Relaxed structures: P-6m2 NbN(10-10) on P21/c LaVO4(011)

8 cells of NbN(10-10) on 1 of LaVO4(011), with [2-423] along [100]; the film is strained by +2.5% and −4.1% in the plane and +0.3% along its normal. The learned potential PET-MAD placed the film on the substrate, for up to three pairs of terminations. DFT then relaxed up to 6 Å on each side of the interface, with the rest of the substrate held and the rest of the film rigid, and the same atoms of each slab alone.

The interface (16 La, 40 N, 40 Nb, 64 O and 16 V atoms), relaxed in r2SCAN+rVV10:
176
Lattice="6.707 0 0 -1.8126 9.9311 0 0 0 46.08" pbc="T T F"
O 0.639 1.717 6.507
O 2.991 0.126 7.251
V 1.866 1.356 7.62
La 5.262 1.487 7.732
O 2.964 2.649 8.056
O -1.017 7.632 8.105
O 5.479 3.839 8.398
O 3.334 9.188 8.536
O 0.902 0.809 8.924
O 1.023 5.603 8.907
La 1.105 8.12 9.101
V 4.45 8.037 9.156
V -0.137 4.514 9.532
O 3.334 6.784 9.509
La 3.185 4.385 9.765
O 5.245 1.676 10.099
O 0.915 3.37 10.241
O -1.466 8.53 10.604
O 5.472 5.191 10.67
O 3.047 0.025 10.78
La 0.786 1.089 11.312
V 4.162 1.207 11.307
O 0.901 7.202 11.387
O 3.199 2.58 11.678
O 2.92 5.327 12.109
O 5.284 0.715 12.483
La 5.337 6.804 12.519
V 1.948 6.649 12.595
O 0.661 2.806 13.121
O 3.108 7.798 13.146
O -0.995 9.214 13.257
O 5.112 4.581 13.6
O 0.87 6.113 13.794
O 2.847 0.997 13.954
La 2.89 3.499 14.071
V -0.5 3.435 14.231
V -0.044 9.769 14.571
La 3.274 9.704 14.731
O 5.13 2.275 14.847
O 5.294 7.091 15.008
O 1.052 8.622 15.201
O 0.452 3.989 15.545
O 0.608 0.466 15.68
O 3.056 5.405 15.655
V 4.216 6.554 16.207
La 0.826 6.4 16.282
O 2.665 2.573 16.362
O 3.264 7.904 16.671
O 4.712 0.673 17.085
O 5.312 6.004 17.393
V 3.76 2.022 17.549
La 0.443 2.177 17.473
O 4.921 3.171 18.1
O 0.661 8.11 18.075
O 0.817 4.587 18.211
O -1.595 9.885 18.554
O 2.682 1.486 18.748
O 2.847 6.301 18.908
La 2.89 8.804 19.025
V -0.5 8.739 19.185
V 1.769 5.142 19.525
La 5.086 5.077 19.685
O 5.13 7.579 19.801
O 0.4 2.464 19.962
O 2.865 3.995 20.155
O 0.452 9.293 20.499
O 4.868 0.778 20.609
O 0.608 5.77 20.634
V 6.03 1.921 21.153
O 2.664 7.832 21.235
La 2.638 1.775 21.252
O 5.071 3.249 21.648
O 4.759 6.002 22.104
O 0.376 1.384 22.375
V 3.782 7.385 22.438
La 0.467 7.513 22.428
O 4.886 8.593 22.928
O 2.527 3.41 23.058
O 2.815 0.072 23.152
O 0.412 5.266 23.564
O 2.684 6.987 23.657
La 4.844 4.181 23.973
V 1.471 4.091 24.228
O 4.674 1.802 24.296
V 3.572 0.529 24.63
La 0.209 0.478 24.666
O 0.323 2.981 24.843
O 0.138 8.029 24.801
O 2.898 9.318 25.249
O 2.619 4.72 25.332
O 5.131 6.01 25.584
O 2.317 0.934 25.668
La 2.928 7.071 26.078
V -0.554 7.285 26.137
O 5.026 8.418 26.736
O 0.856 6.89 27.064
N 2.993 7.691 28.65
N 6.008 0.295 28.71
N 3.3 1.496 28.735
N 0.543 2.747 28.717
N 4.51 3.981 28.732
N 1.822 5.181 28.743
N -1.044 6.425 28.712
N 0.258 8.989 28.736
Nb 0.992 7.076 29.232
Nb 4.979 8.34 29.226
Nb 1.307 0.886 29.325
Nb 5.266 2.119 29.342
Nb 2.533 3.354 29.334
Nb -0.216 4.585 29.323
Nb 2.23 9.577 29.334
Nb 3.751 5.826 29.392
N 4.657 0.873 31.091
N 1.916 2.119 31.088
N 5.881 3.361 31.09
N 3.142 4.599 31.11
N 0.395 5.85 31.054
N 4.356 7.091 31.08
N 1.622 8.321 31.063
N -1.128 9.564 31.06
Nb 2.674 0.251 31.924
Nb -0.063 1.494 31.929
Nb 3.899 2.737 31.937
Nb 1.152 3.985 31.929
Nb 5.123 5.227 31.934
Nb 2.371 6.469 31.925
Nb -0.364 7.707 31.905
Nb 3.606 8.943 31.916
N 6.028 0.257 33.645
N 3.287 1.498 33.645
N 0.545 2.74 33.645
N 4.51 3.981 33.645
N 1.769 5.222 33.645
N -0.973 6.464 33.645
N 2.992 7.705 33.645
N 0.251 8.946 33.645
Nb 1.3 0.878 34.495
Nb 5.265 2.119 34.495
Nb 2.524 3.36 34.495
Nb -0.218 4.602 34.495
Nb 3.747 5.843 34.495
Nb 1.006 7.085 34.495
Nb 4.971 8.326 34.495
Nb 2.229 9.567 34.495
N 4.654 0.878 36.209
N 1.913 2.12 36.209
N 5.878 3.361 36.209
N 3.136 4.602 36.209
N 0.395 5.844 36.209
N 4.36 7.085 36.209
N 1.618 8.326 36.209
N -1.123 9.568 36.209
Nb 2.672 0.257 37.066
Nb -0.07 1.498 37.066
Nb 3.895 2.74 37.066
Nb 1.153 3.981 37.066
Nb 5.119 5.222 37.066
Nb 2.377 6.464 37.066
Nb -0.365 7.705 37.066
Nb 3.601 8.947 37.066
N 6.027 0.256 38.764
N 3.285 1.497 38.764
N 0.543 2.739 38.764
N 4.509 3.98 38.764
N 1.767 5.221 38.764
N -0.975 6.463 38.764
N 2.991 7.704 38.764
N 0.249 8.945 38.764
Nb 1.303 0.88 39.603
Nb 5.268 2.122 39.603
Nb 2.527 3.363 39.603
Nb -0.215 4.604 39.603
Nb 3.75 5.846 39.603
Nb 1.009 7.087 39.603
Nb 4.974 8.329 39.603
Nb 2.232 9.57 39.603

The strained slab of P-6m2 NbN(10-10) alone (40 N and 40 Nb atoms), relaxed in r2SCAN+rVV10:
80
Lattice="6.707 0 0 -1.8126 9.9311 0 0 0 24" pbc="T T F"
N 6.036 0.277 6.558
N 3.295 1.519 6.559
N 0.553 2.76 6.559
N 4.518 4.002 6.559
N 1.776 5.243 6.559
N -0.965 6.484 6.558
N 3 7.726 6.559
N 0.258 8.967 6.559
Nb 1.311 0.899 7.168
Nb 5.276 2.14 7.168
Nb 2.535 3.381 7.168
Nb -0.207 4.623 7.168
Nb 3.758 5.864 7.168
Nb 1.016 7.106 7.168
Nb 4.982 8.347 7.168
Nb 2.24 9.588 7.168
N 4.665 0.898 8.927
N 1.923 2.139 8.926
N 5.889 3.381 8.926
N 3.147 4.622 8.926
N 0.405 5.864 8.926
N 4.371 7.105 8.926
N 1.629 8.346 8.926
N -1.113 9.588 8.927
Nb 2.683 0.277 9.776
Nb -0.059 1.518 9.776
Nb 3.906 2.76 9.776
Nb 1.165 4.001 9.776
Nb 5.13 5.243 9.776
Nb 2.388 6.484 9.776
Nb -0.353 7.725 9.776
Nb 3.612 8.967 9.776
N 6.036 0.277 11.498
N 3.295 1.519 11.498
N 0.553 2.76 11.498
N 4.518 4.002 11.498
N 1.776 5.243 11.498
N -0.965 6.484 11.498
N 3 7.726 11.498
N 0.258 8.967 11.498
Nb 1.308 0.898 12.348
Nb 5.273 2.139 12.348
Nb 2.532 3.381 12.348
Nb -0.21 4.622 12.348
Nb 3.755 5.864 12.348
Nb 1.014 7.105 12.348
Nb 4.979 8.347 12.348
Nb 2.237 9.588 12.348
N 4.662 0.899 14.062
N 1.921 2.14 14.062
N 5.886 3.382 14.062
N 3.144 4.623 14.062
N 0.403 5.864 14.062
N 4.368 7.106 14.062
N 1.626 8.347 14.062
N -1.116 9.588 14.062
Nb 2.679 0.277 14.919
Nb -0.062 1.519 14.919
Nb 3.903 2.76 14.919
Nb 1.161 4.002 14.919
Nb 5.127 5.243 14.919
Nb 2.385 6.484 14.919
Nb -0.357 7.726 14.919
Nb 3.609 8.967 14.919
N 6.035 0.276 16.617
N 3.293 1.518 16.617
N 0.551 2.759 16.617
N 4.517 4 16.617
N 1.775 5.242 16.617
N -0.967 6.483 16.617
N 2.999 7.725 16.617
N 0.257 8.966 16.617
Nb 1.311 0.901 17.455
Nb 5.276 2.142 17.455
Nb 2.535 3.384 17.455
Nb -0.207 4.625 17.455
Nb 3.758 5.866 17.455
Nb 1.017 7.108 17.455
Nb 4.982 8.349 17.455
Nb 2.24 9.591 17.455
